Relaxed surfaces of SrIn2O4 (Pnma)

Miller indices refer to the conventional cell with roughly a = 9.8 Å, b = 3.3 Å, c = 11.4 Å. A slab's termination, or an adsorbate's site, needn't be the most stable one. Unless it was free, the lattice is the bulk crystal's, which may come from another functional.

A (001) slab with H added as an adsorbate (HIn16O32Sr8, net moment 0.3 μB), relaxed in r2SCAN with the first 38 atoms held:
57
Lattice="6.5517 0 0 0 9.8504 0 0 0 26.1758" pbc="T T F"
O 0.819 4.963 6.62
O 4.095 4.963 6.62
O 2.457 2.015 7.219
O 5.733 2.015 7.219
Sr 0.819 7.193 7.36
Sr 4.095 7.193 7.36
In 2.457 4.129 7.616
In 5.733 4.129 7.616
In 0.819 0.835 7.705
In 4.095 0.835 7.705
O 2.457 9.1 7.8
O 5.733 9.1 7.8
O 2.457 6.209 8.847
O 5.733 6.209 8.847
O 0.819 3.707 9.232
O 4.095 3.707 9.232
O 0.819 0.67 9.8
O 4.095 0.67 9.8
In 0.819 5.646 10.235
In 4.095 5.646 10.235
In 2.457 9.085 10.198
In 5.733 9.085 10.198
Sr 2.457 2.497 10.679
Sr 5.733 2.497 10.679
O 0.819 7.787 10.859
O 4.095 7.787 10.859
O 2.457 5.109 11.524
O 5.733 5.109 11.524
O 2.457 0.184 12.152
O 5.733 0.184 12.152
O 0.819 2.862 12.817
O 4.095 2.862 12.817
Sr 2.457 7.422 12.997
Sr 5.733 7.422 12.997
In 0.819 0.721 13.441
In 4.095 0.721 13.441
In 2.457 4.159 13.478
In 5.733 4.159 13.478
O 0.819 5.628 13.89
O 4.095 5.623 13.897
O 4.095 8.635 14.419
O 0.819 8.666 14.541
O 2.438 1.192 14.914
O 5.752 1.192 14.914
O 2.457 4.129 15.825
O 5.733 4.129 15.825
In 0.819 5.745 15.999
In 4.095 5.716 16.013
In 2.517 9.012 15.987
In 5.672 9.012 15.988
Sr 0.819 2.354 16.292
Sr 4.095 2.268 16.358
O 2.459 6.954 16.478
O 5.73 6.953 16.478
O 4.094 9.847 17.089
O 0.819 0.008 17.234
H 0.819 9.461 18.111

A (001) slab with H2O added as an adsorbate (H2In16O33Sr8), relaxed in r2SCAN with the first 38 atoms held:
59
Lattice="6.5517 0 0 0 9.8504 0 0 0 26.1758" pbc="T T F"
O 0.819 4.963 6.62
O 4.095 4.963 6.62
O 2.457 2.015 7.219
O 5.733 2.015 7.219
Sr 0.819 7.193 7.36
Sr 4.095 7.193 7.36
In 2.457 4.129 7.616
In 5.733 4.129 7.616
In 0.819 0.835 7.705
In 4.095 0.835 7.705
O 2.457 9.1 7.8
O 5.733 9.1 7.8
O 2.457 6.209 8.847
O 5.733 6.209 8.847
O 0.819 3.707 9.232
O 4.095 3.707 9.232
O 0.819 0.67 9.8
O 4.095 0.67 9.8
In 0.819 5.646 10.235
In 4.095 5.646 10.235
In 2.457 9.085 10.198
In 5.733 9.085 10.198
Sr 2.457 2.497 10.679
Sr 5.733 2.497 10.679
O 0.819 7.787 10.859
O 4.095 7.787 10.859
O 2.457 5.109 11.524
O 5.733 5.109 11.524
O 2.457 0.184 12.152
O 5.733 0.184 12.152
O 0.819 2.862 12.817
O 4.095 2.862 12.817
Sr 2.457 7.422 12.997
Sr 5.733 7.422 12.997
In 0.819 0.721 13.441
In 4.095 0.721 13.441
In 2.457 4.159 13.478
In 5.733 4.159 13.478
O 0.813 5.607 13.858
O 4.101 5.607 13.858
O 0.823 8.628 14.444
O 4.091 8.629 14.445
O 2.457 1.251 14.847
O 5.733 1.24 14.862
O 2.457 4.18 15.804
O 5.732 4.173 15.854
In 0.818 5.76 15.951
In 4.096 5.76 15.951
In 2.457 9.037 16.012
In 5.733 9.044 16.046
Sr 0.841 2.293 16.354
Sr 4.073 2.292 16.354
O 2.457 6.933 16.439
O 5.733 6.936 16.437
O 0.817 9.823 17.088
O 4.097 9.824 17.088
H 1.71 0.841 18.21
H 3.2 0.84 18.205
O 2.456 1.497 18.368

A (001) slab with H2O added as an adsorbate (H2In16O33Sr8), relaxed in r2SCAN with the first 38 atoms held:
59
Lattice="6.5517 0 0 0 9.8504 0 0 0 26.1758" pbc="T T F"
O 0.819 4.963 6.62
O 4.095 4.963 6.62
O 2.457 2.015 7.219
O 5.733 2.015 7.219
Sr 0.819 7.193 7.36
Sr 4.095 7.193 7.36
In 2.457 4.129 7.616
In 5.733 4.129 7.616
In 0.819 0.835 7.705
In 4.095 0.835 7.705
O 2.457 9.1 7.8
O 5.733 9.1 7.8
O 2.457 6.209 8.847
O 5.733 6.209 8.847
O 0.819 3.707 9.232
O 4.095 3.707 9.232
O 0.819 0.67 9.8
O 4.095 0.67 9.8
In 0.819 5.646 10.235
In 4.095 5.646 10.235
In 2.457 9.085 10.198
In 5.733 9.085 10.198
Sr 2.457 2.497 10.679
Sr 5.733 2.497 10.679
O 0.819 7.787 10.859
O 4.095 7.787 10.859
O 2.457 5.109 11.524
O 5.733 5.109 11.524
O 2.457 0.184 12.152
O 5.733 0.184 12.152
O 0.819 2.862 12.817
O 4.095 2.862 12.817
Sr 2.457 7.422 12.997
Sr 5.733 7.422 12.997
In 0.819 0.721 13.441
In 4.095 0.721 13.441
In 2.457 4.159 13.478
In 5.733 4.159 13.478
O 0.799 5.632 13.835
O 4.113 5.629 13.842
O 4.088 8.605 14.39
O 0.829 8.629 14.51
O 2.444 1.173 14.905
O 5.751 1.159 14.894
O 2.453 4.184 15.689
O 5.726 4.166 15.827
In 0.82 5.748 15.929
In 4.092 5.715 15.943
In 5.678 9.002 15.949
In 2.519 9.011 15.973
Sr 0.852 2.359 16.41
O 2.46 6.922 16.441
O 5.73 6.922 16.431
Sr 4.047 2.244 16.537
O 4.113 9.742 17.082
O 0.803 9.74 17.176
H 0.824 9.43 18.086
O 2.363 2.629 18.208
H 2.407 2.207 19.067

A (001) slab with H2O added as an adsorbate (H2In16O33Sr8), relaxed in r2SCAN with the first 38 atoms held:
59
Lattice="6.5517 0 0 0 9.8504 0 0 0 26.1758" pbc="T T F"
O 0.819 4.963 6.62
O 4.095 4.963 6.62
O 2.457 2.015 7.219
O 5.733 2.015 7.219
Sr 0.819 7.193 7.36
Sr 4.095 7.193 7.36
In 2.457 4.129 7.616
In 5.733 4.129 7.616
In 0.819 0.835 7.705
In 4.095 0.835 7.705
O 2.457 9.1 7.8
O 5.733 9.1 7.8
O 2.457 6.209 8.847
O 5.733 6.209 8.847
O 0.819 3.707 9.232
O 4.095 3.707 9.232
O 0.819 0.67 9.8
O 4.095 0.67 9.8
In 0.819 5.646 10.235
In 4.095 5.646 10.235
In 2.457 9.085 10.198
In 5.733 9.085 10.198
Sr 2.457 2.497 10.679
Sr 5.733 2.497 10.679
O 0.819 7.787 10.859
O 4.095 7.787 10.859
O 2.457 5.109 11.524
O 5.733 5.109 11.524
O 2.457 0.184 12.152
O 5.733 0.184 12.152
O 0.819 2.862 12.817
O 4.095 2.862 12.817
Sr 2.457 7.422 12.997
Sr 5.733 7.422 12.997
In 0.819 0.721 13.441
In 4.095 0.721 13.441
In 2.457 4.159 13.478
In 5.733 4.159 13.478
O 0.819 5.601 13.888
O 4.095 5.614 13.858
O 0.818 8.63 14.448
O 4.095 8.629 14.444
O 2.453 1.269 14.838
O 5.736 1.269 14.838
O 2.473 4.161 15.833
O 5.717 4.161 15.831
In 4.094 5.764 15.944
In 0.82 5.711 15.996
In 2.459 9.053 16.051
In 5.73 9.054 16.05
Sr 0.819 2.261 16.338
Sr 4.095 2.266 16.313
O 2.466 6.939 16.495
O 5.722 6.939 16.498
O 0.819 0.015 17.07
O 4.094 0.031 17.061
H 0.034 6.324 18.304
O 0.793 5.719 18.406
H 1.558 6.32 18.353
